Relaxed structures: Fm-3m HfO2(111) on I41/amd YVO4(100)

4 cells of HfO2(111) on 1 of YVO4(100), with [1-21] along [001]; the film is strained by +1.8% and −0.3% in the plane and −0.7% along its normal. The learned potential PET-MAD placed the film on the substrate, for up to three pairs of terminations. DFT then relaxed up to 6 Å on each side of the interface, with the rest of the substrate held and the rest of the film rigid, and the same atoms of each slab alone.

The interface (28 Hf, 104 O, 12 V and 12 Y atoms), relaxed in r2SCAN+rVV10:
156
Lattice="6.2837 0 0 0 7.1039 0 0 0 53.76" pbc="T T F"
O 5.881 0.001 6.614
O 5.119 3.547 6.612
O 3.581 1.297 7.747
O 1.136 2.249 7.746
O 1.136 4.851 7.741
O 3.584 5.801 7.745
V 6.276 3.55 7.798
V 4.726 7.101 7.801
Y 3.182 3.549 7.938
Y 1.534 7.101 7.937
O 5.217 3.552 9.176
O 5.785 7.098 9.178
O 2.678 3.553 10.114
O 2.038 7.1 10.116
V 3.14 0 11.426
O 4.229 1.308 11.429
O 0.488 2.243 11.429
V 1.575 3.552 11.425
Y 4.727 3.552 11.4
O 0.484 4.859 11.431
O 4.228 5.795 11.434
Y 6.272 7.103 11.403
O 2.048 0 12.731
O 2.665 3.552 12.731
O 5.807 0 13.656
O 5.189 3.552 13.656
Y 1.571 0 14.969
V 4.713 0 14.969
O 3.619 1.313 14.969
O 1.094 2.239 14.969
V 0 3.552 14.969
Y 3.142 3.552 14.969
O 1.094 4.865 14.969
O 3.619 5.79 14.969
O 5.807 0 16.283
O 5.189 3.552 16.283
O 2.048 0 17.208
O 2.665 3.552 17.208
Y 0 0 18.521
V 3.142 0 18.521
O 4.236 1.313 18.521
O 0.477 2.239 18.521
V 1.571 3.552 18.521
Y 4.713 3.552 18.521
O 0.477 4.865 18.521
O 4.236 5.79 18.521
O 2.048 0 19.835
O 2.665 3.552 19.835
O 5.807 0 20.76
O 5.189 3.552 20.76
Y 1.565 0.001 22.061
V 4.715 0.001 22.073
O 3.622 1.311 22.07
O 1.087 2.243 22.08
Y 3.146 3.553 22.064
V 6.277 3.553 22.078
O 1.087 4.862 22.079
O 3.622 5.794 22.07
O 5.799 0.001 23.388
O 5.189 3.554 23.391
O 2.073 0.003 24.291
O 2.684 3.556 24.302
O 0.456 2.227 25.492
V 1.516 3.555 25.531
O 0.456 4.884 25.495
V 3.167 0.004 25.582
O 4.252 1.314 25.623
O 4.252 5.797 25.622
Y 0.013 0.004 25.656
Y 4.723 3.555 25.676
O 2.054 0.004 26.896
O 2.519 3.553 26.907
O 5.648 3.553 27.814
O 5.939 0.005 27.969
O 3.459 1.726 28.429
O 3.461 5.384 28.423
Hf 2.496 0.001 28.991
Hf 5.43 1.78 29.032
Hf 2.55 3.556 29.009
Hf 5.43 5.332 29.033
O 1.194 1.933 29.511
O 1.195 5.18 29.504
O 4.378 0.001 29.932
O 4.403 3.558 29.92
O 2.088 0.003 31.071
O 5.567 1.774 31.195
O 2.288 3.557 31.241
O 5.571 5.337 31.196
Hf 1.283 1.797 31.883
Hf 1.284 5.315 31.888
Hf 4.544 0.004 31.981
Hf 4.454 3.555 31.975
O 3.408 1.739 32.6
O 3.409 5.372 32.601
O 0.219 0.004 32.711
O 0.208 3.555 32.683
O 4.457 0.004 34.119
O 1.315 1.78 34.119
O 4.457 3.556 34.119
O 1.315 5.332 34.119
Hf 0.263 0.004 34.835
Hf 3.405 1.78 34.835
Hf 0.263 3.556 34.835
Hf 3.405 5.332 34.835
O 2.352 0.004 35.55
O 5.494 1.78 35.55
O 2.352 3.556 35.55
O 5.494 5.332 35.55
O 0.268 0.004 37.006
O 3.41 1.78 37.006
O 0.268 3.556 37.006
O 3.41 5.332 37.006
Hf 2.357 0.004 37.722
Hf 5.499 1.78 37.722
Hf 2.357 3.556 37.722
Hf 5.499 5.332 37.722
O 4.447 0.004 38.438
O 1.305 1.78 38.438
O 4.447 3.556 38.438
O 1.305 5.332 38.438
O 2.362 0.004 39.894
O 5.504 1.78 39.894
O 2.362 3.556 39.894
O 5.504 5.332 39.894
Hf 4.452 0.004 40.61
Hf 1.31 1.78 40.61
Hf 4.452 3.556 40.61
Hf 1.31 5.332 40.61
O 0.257 0.004 41.325
O 3.399 1.78 41.325
O 0.257 3.556 41.325
O 3.399 5.332 41.325
O 4.475 0.003 42.793
O 1.333 1.779 42.793
O 4.475 3.555 42.793
O 1.333 5.331 42.793
Hf 0.292 0 43.508
Hf 3.434 1.776 43.508
Hf 0.292 3.552 43.508
Hf 3.434 5.328 43.508
O 2.378 0.003 44.239
O 5.52 1.778 44.239
O 2.378 3.554 44.239
O 5.52 5.33 44.239
O 0.322 0 45.639
O 3.464 1.776 45.639
O 0.322 3.552 45.639
O 3.464 5.328 45.639
Hf 2.361 0.002 46.359
Hf 5.502 1.778 46.359
Hf 2.361 3.554 46.359
Hf 5.502 5.33 46.359
O 4.532 0.001 47.146
O 1.39 1.777 47.146
O 4.532 3.553 47.146
O 1.39 5.329 47.146

The strained slab of Fm-3m HfO2(111) alone (28 Hf and 56 O atoms), relaxed in r2SCAN+rVV10:
84
Lattice="6.2837 0 0 0 7.1039 0 0 0 32" pbc="T T F"
O 3.454 1.782 6.556
O 3.454 5.334 6.556
O 0.108 0.006 6.656
O 0.107 3.558 6.656
Hf 5.437 1.782 7.346
Hf 5.437 5.334 7.346
Hf 2.375 0.006 7.428
Hf 2.375 3.558 7.428
O 1.373 1.782 8.052
O 1.373 5.334 8.051
O 4.315 0.006 8.18
O 4.315 3.558 8.18
O 5.557 1.782 9.456
O 5.557 5.334 9.456
O 2.261 0.006 9.569
O 2.261 3.558 9.569
Hf 1.277 1.782 10.225
Hf 1.277 5.334 10.225
Hf 4.458 0.006 10.268
Hf 4.458 3.558 10.268
O 3.435 1.782 10.934
O 3.436 5.334 10.934
O 0.191 0.006 10.997
O 0.191 3.558 10.997
O 4.456 0.007 12.437
O 1.314 1.783 12.437
O 4.456 3.559 12.437
O 1.314 5.335 12.437
Hf 0.261 0.007 13.153
Hf 3.403 1.783 13.153
Hf 0.261 3.559 13.153
Hf 3.403 5.335 13.153
O 2.351 0.006 13.869
O 5.492 1.782 13.869
O 2.351 3.558 13.869
O 5.492 5.334 13.869
O 0.267 0.007 15.325
O 3.408 1.783 15.325
O 0.267 3.559 15.325
O 3.408 5.335 15.325
Hf 2.356 0.007 16.041
Hf 5.498 1.783 16.041
Hf 2.356 3.559 16.041
Hf 5.498 5.335 16.041
O 4.445 0.006 16.756
O 1.303 1.782 16.756
O 4.445 3.558 16.756
O 1.303 5.334 16.756
O 2.361 0.007 18.212
O 5.503 1.783 18.212
O 2.361 3.559 18.212
O 5.503 5.335 18.212
Hf 4.451 0.007 18.928
Hf 1.309 1.783 18.928
Hf 4.451 3.559 18.928
Hf 1.309 5.335 18.928
O 0.256 0.006 19.643
O 3.398 1.782 19.643
O 0.256 3.558 19.643
O 3.398 5.334 19.643
O 4.474 0.005 21.111
O 1.332 1.781 21.111
O 4.474 3.557 21.111
O 1.332 5.333 21.111
Hf 0.291 0.002 21.826
Hf 3.433 1.778 21.826
Hf 0.291 3.554 21.826
Hf 3.433 5.33 21.826
O 2.377 0.005 22.558
O 5.519 1.781 22.558
O 2.377 3.557 22.558
O 5.519 5.333 22.558
O 0.321 0.002 23.958
O 3.463 1.778 23.958
O 0.321 3.554 23.958
O 3.463 5.33 23.958
Hf 2.359 0.005 24.678
Hf 5.501 1.78 24.678
Hf 2.359 3.557 24.678
Hf 5.501 5.332 24.678
O 4.53 0.004 25.465
O 1.388 1.779 25.465
O 4.53 3.555 25.465
O 1.388 5.332 25.465
